Relaxed structures: Fm-3m Al(100) on I-42d MgSiAs2(101)

18 cells of Al(100) on 4 of MgSiAs2(101), with [010] along [010]; the film is strained by +2.2% and −1.1% in the plane and −0.4% along its normal. The learned potential PET-MAD placed the film on the substrate, for up to three pairs of terminations. DFT then relaxed up to 6 Å on each side of the interface, with the rest of the substrate held and the rest of the film rigid, and the same atoms of each slab alone.

The interface (Al108As80Mg40Si40), relaxed in r2SCAN+rVV10:
268
Lattice="11.8016 0 0 0 12.1927 0 0 0 51.2" pbc="T T F"
As 1.973 11.892 6.795
As 7.874 11.892 6.795
Mg 0.703 9.879 7.635
Mg 6.604 9.879 7.635
Mg 0.472 1.369 8.069
Mg 6.373 1.369 8.069
As 1.628 3.747 8.377
As 7.529 3.747 8.377
As 4.248 9.484 8.568
As 10.149 9.484 8.568
Si 2.984 11.473 8.835
Si 8.884 11.473 8.835
As 1.258 7.453 9.33
As 7.159 7.453 9.33
Si 0.31 5.349 9.405
Si 6.211 5.349 9.405
As 4.251 1.155 9.595
As 10.152 1.155 9.595
Si 3 3.054 10.19
Si 8.901 3.054 10.19
Si 5.794 9.175 10.313
Si 11.695 9.175 10.313
As 4.375 4.934 10.705
As 10.276 4.934 10.705
As 1.496 10.916 10.672
As 7.397 10.916 10.672
Mg 2.864 6.967 11.409
Mg 8.765 6.967 11.409
Mg 0.037 0.71 11.555
Mg 5.937 0.71 11.555
As 1.713 2.647 12.146
As 7.613 2.647 12.146
As 4.6 8.711 12.243
As 10.501 8.711 12.243
Mg 0 4.532 12.819
Mg 5.901 4.532 12.819
Mg 2.95 10.628 12.819
Mg 8.851 10.628 12.819
As 4.426 0.419 13.651
As 10.326 0.419 13.651
As 1.475 6.516 13.651
As 7.376 6.516 13.651
Si 2.95 2.197 14.11
Si 8.851 2.197 14.11
Si 0 8.294 14.11
Si 5.901 8.294 14.11
As 4.213 4.079 14.756
As 10.114 4.079 14.756
As 1.262 10.175 14.756
As 7.163 10.175 14.756
Si 2.95 5.96 15.401
Si 8.851 5.96 15.401
Si 0 12.056 15.401
Si 5.901 12.056 15.401
As 1.475 1.641 15.86
As 7.376 1.641 15.86
As 4.426 7.738 15.86
As 10.326 7.738 15.86
Mg 0 3.625 16.692
Mg 5.901 3.625 16.692
Mg 2.95 9.722 16.692
Mg 8.851 9.722 16.692
As 1.688 5.507 17.338
As 7.589 5.507 17.338
As 4.638 11.603 17.338
As 10.539 11.603 17.338
Mg 2.95 1.291 17.983
Mg 8.851 1.291 17.983
Mg 0 7.388 17.983
Mg 5.901 7.388 17.983
As 4.426 3.275 18.815
As 10.326 3.275 18.815
As 1.475 9.372 18.815
As 7.376 9.372 18.815
Si 2.95 5.053 19.274
Si 8.851 5.053 19.274
Si 0 11.15 19.274
Si 5.901 11.15 19.274
As 1.262 0.838 19.919
As 7.163 0.838 19.919
As 4.213 6.934 19.919
As 10.114 6.934 19.919
Si 0 2.719 20.565
Si 5.901 2.719 20.565
Si 2.95 8.815 20.565
Si 8.851 8.815 20.565
As 1.475 4.497 21.024
As 7.376 4.497 21.024
As 4.426 10.594 21.024
As 10.326 10.594 21.024
Mg 2.95 0.385 21.856
Mg 8.851 0.385 21.856
Mg 0 6.481 21.856
Mg 5.901 6.481 21.856
As 4.638 2.266 22.501
As 10.539 2.266 22.501
As 1.688 8.362 22.501
As 7.589 8.362 22.501
Mg 2.95 4.147 23.147
Mg 8.851 4.147 23.147
Mg 0 10.243 23.147
Mg 5.901 10.243 23.147
As 1.475 0.035 23.978
As 7.376 0.035 23.978
As 4.426 6.131 23.978
As 10.326 6.131 23.978
Si 0 1.813 24.438
Si 5.901 1.813 24.438
Si 2.95 7.909 24.438
Si 8.851 7.909 24.438
As 1.262 3.694 25.083
As 7.163 3.694 25.083
As 4.213 9.79 25.083
As 10.114 9.79 25.083
Si 0 5.575 25.729
Si 5.901 5.575 25.729
Si 2.95 11.671 25.729
Si 8.851 11.671 25.729
As 4.426 1.257 26.188
As 10.326 1.257 26.188
As 1.475 7.353 26.188
As 7.376 7.353 26.188
Mg 2.95 3.241 27.02
Mg 8.851 3.241 27.02
Mg 0 9.337 27.02
Mg 5.901 9.337 27.02
As 7.548 11.233 27.639
As 4.625 5.135 27.681
As 10.559 5.115 27.66
As 1.712 11.209 27.683
Mg 0.092 0.951 28.249
Mg 2.978 7.046 28.297
Mg 8.84 6.963 28.32
Mg 5.826 0.884 28.355
As 7.29 2.915 29.046
As 4.432 9.049 29.149
As 10.303 8.979 29.075
As 1.553 2.884 29.201
Si 0.075 4.656 29.545
Si 8.812 10.742 29.552
Si 2.977 10.828 29.643
Si 5.853 4.674 29.66
As 10.118 0.434 30.058
As 1.296 6.552 30.233
As 7.122 6.572 30.253
As 4.186 0.519 30.372
Si 8.8 2.28 30.708
Si 0.018 8.447 30.77
Si 5.918 8.512 30.882
Si 2.834 2.359 31.148
As 10.247 4.12 31.166
As 1.481 10.217 31.396
As 4.429 4.12 31.504
As 7.571 10.11 31.465
Mg 3.004 6.264 32.202
Mg 11.218 11.794 32.201
Mg 5.866 11.961 32.234
Mg 8.633 5.958 32.257
As 10.652 7.913 32.81
Al 8.163 1.755 32.991
As 4.838 8.068 32.962
Al 11.344 3.508 33.296
Al 2.016 2.121 33.605
Al 2.703 9.486 33.582
Al 4.288 3.844 34.196
Al 1.63 4.865 34.222
Al 6.226 6.049 34.29
Al 0.895 7.562 34.304
Al 6.194 9.756 34.412
Al 10.447 9.914 34.411
Al 8.325 11.666 34.374
Al 3.921 11.863 34.431
Al 10.402 1.419 34.505
Al 6.012 1.668 34.465
Al 8.181 3.933 34.461
Al 8.303 7.821 34.531
Al 0.925 11.884 34.518
Al 10.424 5.698 34.591
Al 8.254 1.69 36.338
Al 4.327 5.747 36.317
Al 0.542 1.667 36.437
Al 4.25 1.675 36.427
Al 10.318 3.621 36.37
Al 2.406 3.686 36.441
Al 6.266 3.726 36.387
Al 2.514 7.815 36.432
Al 10.322 7.787 36.435
Al 0.499 9.785 36.365
Al 4.347 9.84 36.413
Al 8.319 9.806 36.419
Al 6.322 11.863 36.388
Al 8.296 5.747 36.477
Al 0.51 5.762 36.502
Al 6.278 7.782 36.454
Al 10.295 11.829 36.504
Al 2.428 11.833 36.659
Al 6.335 1.7 38.411
Al 10.276 1.676 38.419
Al 0.448 3.7 38.427
Al 4.375 3.723 38.405
Al 8.316 3.695 38.409
Al 2.454 5.733 38.444
Al 6.325 5.721 38.407
Al 10.271 5.74 38.415
Al 0.477 7.775 38.429
Al 8.295 7.782 38.397
Al 2.413 9.796 38.438
Al 6.345 9.829 38.418
Al 10.284 9.798 38.426
Al 8.288 11.88 38.426
Al 2.408 1.689 38.474
Al 4.393 7.779 38.452
Al 0.436 11.848 38.481
Al 4.419 11.852 38.476
Al 0.446 1.683 40.411
Al 4.38 1.683 40.411
Al 8.313 1.683 40.411
Al 2.413 3.715 40.411
Al 6.347 3.715 40.411
Al 10.28 3.715 40.411
Al 0.446 5.747 40.411
Al 4.38 5.747 40.411
Al 8.313 5.747 40.411
Al 2.413 7.779 40.411
Al 6.347 7.779 40.411
Al 10.28 7.779 40.411
Al 0.446 9.812 40.411
Al 4.38 9.812 40.411
Al 8.313 9.812 40.411
Al 2.413 11.844 40.411
Al 6.347 11.844 40.411
Al 10.28 11.844 40.411
Al 2.414 1.683 42.415
Al 6.348 1.683 42.415
Al 10.281 1.683 42.415
Al 0.447 3.715 42.415
Al 4.381 3.715 42.415
Al 8.315 3.715 42.415
Al 2.414 5.747 42.415
Al 6.348 5.747 42.415
Al 10.281 5.747 42.415
Al 0.447 7.779 42.415
Al 4.381 7.779 42.415
Al 8.315 7.779 42.415
Al 2.414 9.811 42.415
Al 6.348 9.811 42.415
Al 10.281 9.811 42.415
Al 0.447 11.843 42.415
Al 4.381 11.843 42.415
Al 8.315 11.843 42.415
Al 0.447 1.682 44.438
Al 4.381 1.682 44.438
Al 8.315 1.682 44.438
Al 2.414 3.714 44.438
Al 6.348 3.714 44.438
Al 10.282 3.714 44.438
Al 0.447 5.746 44.438
Al 4.381 5.746 44.438
Al 8.315 5.746 44.438
Al 2.414 7.779 44.438
Al 6.348 7.779 44.438
Al 10.282 7.779 44.438
Al 0.447 9.811 44.438
Al 4.381 9.811 44.438
Al 8.315 9.811 44.438
Al 2.414 11.843 44.438
Al 6.348 11.843 44.438
Al 10.282 11.843 44.438

The strained slab of Fm-3m Al(100) alone (Al108), relaxed in r2SCAN+rVV10:
108
Lattice="11.8016 0 0 0 12.1927 0 0 0 24" pbc="T T F"
Al 2.421 1.684 6.956
Al 6.355 1.684 6.956
Al 10.289 1.684 6.956
Al 0.454 3.716 6.956
Al 4.388 3.716 6.956
Al 8.322 3.716 6.956
Al 2.421 5.748 6.956
Al 6.355 5.748 6.956
Al 10.289 5.748 6.956
Al 0.454 7.78 6.956
Al 4.388 7.78 6.956
Al 8.322 7.78 6.956
Al 2.421 9.812 6.956
Al 6.355 9.812 6.956
Al 10.289 9.812 6.956
Al 0.454 11.845 6.956
Al 4.388 11.845 6.956
Al 8.322 11.845 6.956
Al 0.454 1.684 8.985
Al 4.388 1.684 8.985
Al 8.321 1.684 8.985
Al 2.421 3.716 8.985
Al 6.354 3.716 8.985
Al 10.288 3.716 8.985
Al 0.454 5.748 8.985
Al 4.388 5.748 8.985
Al 8.321 5.748 8.985
Al 2.421 7.78 8.985
Al 6.354 7.78 8.985
Al 10.288 7.78 8.985
Al 0.454 9.812 8.985
Al 4.388 9.812 8.985
Al 8.321 9.812 8.985
Al 2.421 11.844 8.985
Al 6.354 11.844 8.985
Al 10.288 11.844 8.985
Al 2.42 1.684 11.01
Al 6.354 1.684 11.01
Al 10.288 1.684 11.01
Al 0.453 3.716 11.01
Al 4.387 3.716 11.01
Al 8.321 3.716 11.01
Al 2.42 5.748 11.01
Al 6.354 5.748 11.01
Al 10.288 5.748 11.01
Al 0.453 7.78 11.01
Al 4.387 7.78 11.01
Al 8.321 7.78 11.01
Al 2.42 9.812 11.01
Al 6.354 9.812 11.01
Al 10.288 9.812 11.01
Al 0.453 11.844 11.01
Al 4.387 11.844 11.01
Al 8.321 11.844 11.01
Al 0.452 1.684 13.007
Al 4.386 1.684 13.007
Al 8.32 1.684 13.007
Al 2.419 3.716 13.007
Al 6.353 3.716 13.007
Al 10.287 3.716 13.007
Al 0.452 5.748 13.007
Al 4.386 5.748 13.007
Al 8.32 5.748 13.007
Al 2.419 7.78 13.007
Al 6.353 7.78 13.007
Al 10.287 7.78 13.007
Al 0.452 9.812 13.007
Al 4.386 9.812 13.007
Al 8.32 9.812 13.007
Al 2.419 11.844 13.007
Al 6.353 11.844 13.007
Al 10.287 11.844 13.007
Al 2.42 1.683 15.011
Al 6.354 1.683 15.011
Al 10.288 1.683 15.011
Al 0.453 3.715 15.011
Al 4.387 3.715 15.011
Al 8.321 3.715 15.011
Al 2.42 5.747 15.011
Al 6.354 5.747 15.011
Al 10.288 5.747 15.011
Al 0.453 7.78 15.011
Al 4.387 7.78 15.011
Al 8.321 7.78 15.011
Al 2.42 9.812 15.011
Al 6.354 9.812 15.011
Al 10.288 9.812 15.011
Al 0.453 11.844 15.011
Al 4.387 11.844 15.011
Al 8.321 11.844 15.011
Al 0.454 1.683 17.034
Al 4.388 1.683 17.034
Al 8.322 1.683 17.034
Al 2.421 3.715 17.034
Al 6.355 3.715 17.034
Al 10.289 3.715 17.034
Al 0.454 5.747 17.034
Al 4.388 5.747 17.034
Al 8.322 5.747 17.034
Al 2.421 7.779 17.034
Al 6.355 7.779 17.034
Al 10.289 7.779 17.034
Al 0.454 9.811 17.034
Al 4.388 9.811 17.034
Al 8.322 9.811 17.034
Al 2.421 11.843 17.034
Al 6.355 11.843 17.034
Al 10.289 11.843 17.034

The interface (Al108As80Mg40Si40), relaxed in r2SCAN+rVV10:
268
Lattice="11.8016 0 0 0 12.1927 0 0 0 50.4" pbc="T T F"
As 3.879 5.137 6.702
As 9.779 5.137 6.702
Mg 3.267 7.622 7.52
Mg 9.168 7.622 7.52
As 4.473 9.982 7.699
As 10.374 9.982 7.699
Mg 0.896 1.239 7.789
Mg 6.797 1.239 7.789
As 1.822 3.892 7.827
As 7.723 3.892 7.827
Si 2.836 11.668 8.291
Si 8.737 11.668 8.291
Si 5.691 5.374 8.351
Si 11.592 5.374 8.351
As 1.031 7.398 8.836
As 6.932 7.398 8.836
As 4.349 1.261 9.013
As 10.25 1.261 9.013
Si 5.776 9.337 9.598
Si 11.677 9.337 9.598
Si 3.106 3.167 9.742
Si 9.007 3.167 9.742
As 1.506 10.967 10.173
As 7.407 10.967 10.173
As 4.457 4.982 10.297
As 10.358 4.982 10.297
Mg 2.785 6.966 10.908
Mg 8.686 6.966 10.908
Mg 0.028 0.725 11.053
Mg 5.929 0.725 11.053
As 1.72 2.644 11.601
As 7.621 2.644 11.601
As 4.617 8.751 11.61
As 10.518 8.751 11.61
Mg 0 4.532 12.293
Mg 5.901 4.532 12.293
Mg 2.95 10.628 12.293
Mg 8.851 10.628 12.293
As 4.426 0.419 13.124
As 10.326 0.419 13.124
As 1.475 6.516 13.124
As 7.376 6.516 13.124
Si 2.95 2.197 13.584
Si 8.851 2.197 13.584
Si 0 8.294 13.584
Si 5.901 8.294 13.584
As 4.213 4.079 14.229
As 10.114 4.079 14.229
As 1.262 10.175 14.229
As 7.163 10.175 14.229
Si 2.95 5.96 14.875
Si 8.851 5.96 14.875
Si 0 12.056 14.875
Si 5.901 12.056 14.875
As 1.475 1.641 15.334
As 7.376 1.641 15.334
As 4.426 7.738 15.334
As 10.326 7.738 15.334
Mg 0 3.625 16.166
Mg 5.901 3.625 16.166
Mg 2.95 9.722 16.166
Mg 8.851 9.722 16.166
As 1.688 5.507 16.811
As 7.589 5.507 16.811
As 4.638 11.603 16.811
As 10.539 11.603 16.811
Mg 2.95 1.291 17.457
Mg 8.851 1.291 17.457
Mg 0 7.388 17.457
Mg 5.901 7.388 17.457
As 4.426 3.275 18.288
As 10.326 3.275 18.288
As 1.475 9.372 18.288
As 7.376 9.372 18.288
Si 2.95 5.053 18.747
Si 8.851 5.053 18.747
Si 0 11.15 18.747
Si 5.901 11.15 18.747
As 1.262 0.838 19.393
As 7.163 0.838 19.393
As 4.213 6.934 19.393
As 10.114 6.934 19.393
Si 0 2.719 20.038
Si 5.901 2.719 20.038
Si 2.95 8.815 20.038
Si 8.851 8.815 20.038
As 1.475 4.497 20.498
As 7.376 4.497 20.498
As 4.426 10.594 20.498
As 10.326 10.594 20.498
Mg 2.95 0.385 21.329
Mg 8.851 0.385 21.329
Mg 0 6.481 21.329
Mg 5.901 6.481 21.329
As 4.638 2.266 21.975
As 10.539 2.266 21.975
As 1.688 8.362 21.975
As 7.589 8.362 21.975
Mg 2.95 4.147 22.62
Mg 8.851 4.147 22.62
Mg 0 10.243 22.62
Mg 5.901 10.243 22.62
As 1.475 0.035 23.452
As 7.376 0.035 23.452
As 4.426 6.131 23.452
As 10.326 6.131 23.452
Si 0 1.813 23.911
Si 5.901 1.813 23.911
Si 2.95 7.909 23.911
Si 8.851 7.909 23.911
As 1.262 3.694 24.557
As 7.163 3.694 24.557
As 4.213 9.79 24.557
As 10.114 9.79 24.557
Si 0 5.575 25.202
Si 5.901 5.575 25.202
Si 2.95 11.671 25.202
Si 8.851 11.671 25.202
As 4.426 1.257 25.661
As 10.326 1.257 25.661
As 1.475 7.353 25.661
As 7.376 7.353 25.661
Mg 2.95 3.241 26.493
Mg 8.851 3.241 26.493
Mg 0 9.337 26.493
Mg 5.901 9.337 26.493
As 4.617 5.145 27.136
As 10.546 5.15 27.164
As 1.689 11.216 27.151
As 7.599 11.164 27.15
Mg 5.966 0.893 27.699
Mg 11.795 0.894 27.782
Mg 2.911 7.051 27.799
Mg 8.92 7.092 27.761
As 7.375 2.91 28.526
As 1.428 2.953 28.527
As 4.461 8.993 28.613
As 10.423 9.023 28.722
Si 5.937 4.692 29.033
Si 0.035 4.744 29.11
Si 8.793 10.652 29.13
Si 3.003 10.772 29.062
As 4.219 0.551 29.564
As 7.154 6.603 29.622
As 10.03 0.397 29.67
As 1.256 6.643 29.817
Si 2.957 2.449 30.201
Si 8.918 2.395 30.197
Si 5.718 8.278 30.535
Si 0.005 8.518 30.611
As 4.402 4.255 30.811
As 10.532 3.982 30.94
As 1.78 10.108 30.988
As 7.281 10.075 30.963
Mg 5.907 0.103 31.425
Mg 3.378 6.777 31.381
Mg 8.753 5.803 31.454
Mg 11.672 11.866 31.488
As 1.792 1.588 32.084
As 7.486 2.225 32.07
Al 5.343 3.308 33.028
Al 11.224 8.9 33.12
Al 5.471 7.365 33.465
Al 7.573 9.275 33.461
Al 11.249 5.146 33.648
Al 3.325 9.184 33.561
Al 3.717 1.115 33.656
Al 1.46 7.079 33.712
Al 9.676 11.123 33.745
Al 9.314 3.043 33.788
Al 1.511 3.342 33.789
Al 7.267 5.178 33.823
Al 3.514 5.263 33.843
Al 1.34 11.137 33.834
Al 11.296 1.112 33.921
Al 9.288 7.112 33.853
Al 5.37 11.083 33.866
Al 7.512 0.69 33.958
Al 1.55 1.089 35.728
Al 3.519 3.095 35.66
Al 7.343 3.064 35.715
Al 11.366 3.14 35.75
Al 9.361 5.09 35.735
Al 11.321 7.143 35.708
Al 3.48 7.211 35.727
Al 7.342 7.166 35.729
Al 1.451 9.132 35.673
Al 5.413 9.134 35.696
Al 9.414 9.156 35.691
Al 3.428 11.209 35.692
Al 5.479 1.019 35.782
Al 9.365 1.049 35.842
Al 1.488 5.204 35.789
Al 5.408 5.151 35.756
Al 7.43 11.038 35.8
Al 11.323 11.202 35.862
Al 3.486 1.052 37.745
Al 11.364 1.065 37.748
Al 1.525 3.093 37.726
Al 5.429 3.109 37.717
Al 9.354 3.096 37.727
Al 7.398 5.123 37.737
Al 11.326 5.146 37.75
Al 5.409 7.135 37.742
Al 9.37 7.138 37.735
Al 7.412 9.144 37.74
Al 3.463 9.186 37.7
Al 11.324 9.151 37.725
Al 1.516 11.203 37.736
Al 5.43 11.181 37.745
Al 7.401 1.034 37.767
Al 3.471 5.132 37.75
Al 1.512 7.17 37.753
Al 9.381 11.181 37.783
Al 1.502 1.052 39.729
Al 5.436 1.052 39.729
Al 9.37 1.052 39.729
Al 3.469 3.084 39.729
Al 7.403 3.084 39.729
Al 11.337 3.084 39.729
Al 1.502 5.116 39.729
Al 5.436 5.116 39.729
Al 9.37 5.116 39.729
Al 3.469 7.148 39.729
Al 7.403 7.148 39.729
Al 11.337 7.148 39.729
Al 1.502 9.18 39.729
Al 5.436 9.18 39.729
Al 9.37 9.18 39.729
Al 3.469 11.212 39.729
Al 7.403 11.212 39.729
Al 11.337 11.212 39.729
Al 3.47 1.051 41.733
Al 7.404 1.051 41.733
Al 11.338 1.051 41.733
Al 1.503 3.083 41.733
Al 5.437 3.083 41.733
Al 9.371 3.083 41.733
Al 3.47 5.115 41.733
Al 7.404 5.115 41.733
Al 11.338 5.115 41.733
Al 1.503 7.147 41.733
Al 5.437 7.147 41.733
Al 9.371 7.147 41.733
Al 3.47 9.18 41.733
Al 7.404 9.18 41.733
Al 11.338 9.18 41.733
Al 1.503 11.212 41.733
Al 5.437 11.212 41.733
Al 9.371 11.212 41.733
Al 1.504 1.051 43.757
Al 5.438 1.051 43.757
Al 9.371 1.051 43.757
Al 3.471 3.083 43.757
Al 7.404 3.083 43.757
Al 11.338 3.083 43.757
Al 1.504 5.115 43.757
Al 5.438 5.115 43.757
Al 9.371 5.115 43.757
Al 3.471 7.147 43.757
Al 7.404 7.147 43.757
Al 11.338 7.147 43.757
Al 1.504 9.179 43.757
Al 5.438 9.179 43.757
Al 9.371 9.179 43.757
Al 3.471 11.211 43.757
Al 7.404 11.211 43.757
Al 11.338 11.211 43.757
